Relaxed structures from a DFT study of gaseous AsOCl2; name: dichlorooxoarsenic

They can include metastable forms and fragments. An ion may have rearranged or come apart. Learned potentials proposed many of the starting structures.

The neutral form of AsOCl2 (1 As, 2 Cl and 1 O atoms, doublet), relaxed in ωB97X-D3(BJ):
4
pbc="F F F"
As -0.258 -0.494 0.08
O -1.289 0.275 1.081
Cl -0.233 0.427 -1.863
Cl 1.78 -0.209 0.702

The cation of AsOCl2 (1 As, 2 Cl and 1 O atoms, charge +1, singlet), relaxed in ωB97X-D3(BJ):
4
pbc="F F F"
As -0.127 0.064 0.117
O -1.216 0.613 1.115
Cl -0.354 -0.027 -1.904
Cl 1.697 -0.65 0.672

The anion of AsOCl2 (1 As, 2 Cl and 1 O atoms, charge -1, singlet), relaxed in ωB97X-D3(BJ):
4
pbc="F F F"
As -0.341 -0.649 0.101
O -1.283 0.284 1.038
Cl -0.204 0.506 -1.917
Cl 1.828 -0.14 0.777
